Relaxed structures: P63/mmc Ti(0001) on P63/mmc C(0001)

9 cells of Ti(0001) on 13 of C(0001), with [1-210] along [7-5-20]; the film is strained by +0.7% and +0.7% in the plane and −0.4% along its normal. The learned potential PET-MAD placed the film on the substrate, for up to three pairs of terminations. DFT then relaxed up to 6 Å on each side of the interface, with the rest of the substrate held and the rest of the film rigid, and the same atoms of each slab alone.

The interface (C104Ti45), relaxed in r2SCAN+rVV10:
149
Lattice="-2.456 8.5078 0 -6.14 -6.3809 0 0 0 34.56" pbc="T T F"
C -6.159 -4.967 6.558
C -4.931 -4.259 6.558
C -4.931 -2.84 6.558
C -6.159 -2.132 6.558
C -3.703 -2.132 6.558
C -6.159 -0.713 6.558
C -3.703 -0.713 6.558
C -1.247 -0.713 6.558
C -7.387 -0.005 6.558
C -4.931 -0.005 6.558
C -2.475 -0.005 6.558
C -0.019 -0.005 6.558
C -7.387 1.413 6.558
C -4.931 1.413 6.558
C -2.475 1.413 6.558
C -6.159 2.122 6.558
C -3.703 2.122 6.558
C -1.247 2.122 6.558
C -6.159 3.54 6.558
C -3.703 3.54 6.558
C -1.247 3.54 6.558
C -4.931 4.249 6.558
C -2.475 4.249 6.558
C -4.931 5.667 6.558
C -2.475 5.667 6.558
C -3.703 6.376 6.558
C -4.918 -4.256 10.061
C -6.146 -3.547 10.062
C -3.69 -3.547 10.062
C -6.146 -2.129 10.061
C -3.69 -2.129 10.061
C -7.374 -1.42 10.062
C -4.918 -1.42 10.062
C -2.462 -1.42 10.062
C -7.374 -0.002 10.061
C -4.918 -0.002 10.061
C -2.462 -0.002 10.061
C -0.006 -0.002 10.061
C -6.146 0.707 10.062
C -3.69 0.707 10.062
C -1.234 0.707 10.062
C -6.146 2.125 10.061
C -3.69 2.125 10.061
C -1.234 2.125 10.061
C -7.374 2.834 10.062
C -4.918 2.834 10.062
C -2.462 2.834 10.062
C -4.918 4.252 10.061
C -2.462 4.252 10.061
C -3.69 4.961 10.062
C -3.69 6.379 10.061
C -2.462 7.088 10.062
C -6.082 -5.089 13.38
C -4.856 -4.379 13.392
C -4.854 -2.958 13.386
C -6.083 -2.255 13.38
C -3.625 -2.253 13.379
C -6.086 -0.833 13.379
C -3.627 -0.833 13.37
C -1.178 -0.831 13.369
C -7.313 -0.125 13.378
C -4.856 -0.129 13.373
C -2.403 -0.121 13.367
C -7.312 1.296 13.381
C -4.858 1.292 13.377
C -2.402 1.3 13.37
C -8.543 1.998 13.376
C -6.084 2.001 13.388
C -3.633 2.001 13.374
C -1.169 1.999 13.374
C -6.084 3.423 13.397
C -3.626 3.422 13.38
C -1.172 3.42 13.377
C -4.855 4.127 13.39
C -2.398 4.127 13.376
C -4.854 5.548 13.38
C -2.4 5.548 13.375
C -3.627 6.256 13.371
C -6.173 -3.479 16.616
C -3.723 -2.044 16.644
C -7.387 -1.339 16.604
C -4.931 -1.343 16.586
C -4.935 0.088 16.581
C -2.476 0.081 16.621
C -6.142 0.784 16.618
C -3.69 2.221 16.634
C -1.238 2.203 16.576
C -2.479 2.915 16.573
C -3.706 5.058 16.631
C -3.708 6.453 16.605
C -2.473 7.171 16.595
C -6.166 -2.047 16.705
C -2.479 -1.331 16.748
C -7.387 0.072 16.724
C -0.017 0.059 16.654
C -3.7 0.788 16.724
C -1.252 0.786 16.727
C -2.467 4.334 16.698
C -7.4 2.9 16.849
C -4.912 2.912 16.84
C -4.954 -4.173 16.86
C -3.711 -3.444 16.863
C -6.153 2.186 16.852
C -4.917 4.347 16.862
Ti -6.548 -4.294 18.744
Ti -5.235 0.852 18.746
Ti -3.332 3.098 18.722
Ti -4.267 5.84 18.748
Ti -4.643 -2.08 18.76
Ti -7.375 -1.343 18.824
Ti -2.491 0.086 18.814
Ti -8.094 1.406 18.762
Ti -6.185 3.625 18.884
Ti -1.199 -1.089 21.026
Ti -4.15 -0.454 21.035
Ti -6.92 0.34 21.046
Ti -2.127 1.821 20.997
Ti -2.958 4.62 21.042
Ti -5.404 -5.371 21.058
Ti -3.296 -3.183 21.051
Ti -6.172 -2.586 21.056
Ti -4.91 2.398 21.052
Ti -6.588 -4.178 23.327
Ti -4.542 -2.051 23.327
Ti -7.407 -1.342 23.327
Ti -2.495 0.076 23.327
Ti -5.36 0.785 23.327
Ti -8.226 1.494 23.327
Ti -3.314 2.912 23.327
Ti -6.179 3.621 23.327
Ti -4.132 5.748 23.327
Ti -5.361 -5.362 25.677
Ti -3.314 -3.235 25.677
Ti -6.179 -2.526 25.677
Ti -1.267 -1.108 25.677
Ti -4.133 -0.399 25.677
Ti -6.998 0.31 25.677
Ti -2.086 1.728 25.677
Ti -4.951 2.437 25.677
Ti -2.905 4.564 25.677
Ti -6.593 -4.189 27.837
Ti -4.546 -2.062 27.837
Ti -7.412 -1.353 27.837
Ti -2.5 0.065 27.837
Ti -5.365 0.774 27.837
Ti -8.23 1.483 27.837
Ti -3.318 2.901 27.837
Ti -6.184 3.61 27.837
Ti -4.137 5.737 27.837

The strained slab of P63/mmc Ti(0001) alone (Ti45), relaxed in r2SCAN+rVV10:
45
Lattice="-2.456 8.5078 0 -6.14 -6.3809 0 0 0 22.4" pbc="T T F"
Ti -6.591 -4.132 6.717
Ti -4.551 -2.01 6.715
Ti -7.408 -1.306 6.734
Ti -2.499 0.113 6.735
Ti -5.365 0.831 6.716
Ti -8.234 1.535 6.717
Ti -3.323 2.953 6.715
Ti -6.181 3.659 6.734
Ti -4.134 5.796 6.716
Ti -5.374 -5.333 8.862
Ti -3.318 -3.195 8.86
Ti -6.179 -2.502 8.87
Ti -1.268 -1.082 8.87
Ti -4.148 -0.371 8.862
Ti -7.003 0.349 8.862
Ti -2.091 1.768 8.861
Ti -4.952 2.461 8.869
Ti -2.92 4.593 8.861
Ti -6.595 -4.165 11.205
Ti -4.549 -2.038 11.205
Ti -7.414 -1.329 11.205
Ti -2.502 0.089 11.205
Ti -5.367 0.798 11.205
Ti -8.233 1.507 11.205
Ti -3.321 2.925 11.205
Ti -6.186 3.634 11.205
Ti -4.139 5.761 11.205
Ti -5.367 -5.348 13.556
Ti -3.321 -3.221 13.556
Ti -6.186 -2.512 13.556
Ti -1.274 -1.094 13.556
Ti -4.139 -0.385 13.556
Ti -7.005 0.324 13.556
Ti -2.093 1.742 13.556
Ti -4.958 2.451 13.556
Ti -2.911 4.578 13.556
Ti -6.6 -4.175 15.715
Ti -4.553 -2.049 15.715
Ti -7.419 -1.34 15.715
Ti -2.507 0.078 15.715
Ti -5.372 0.787 15.715
Ti -8.237 1.496 15.715
Ti -3.325 2.914 15.715
Ti -6.191 3.623 15.715
Ti -4.144 5.75 15.715
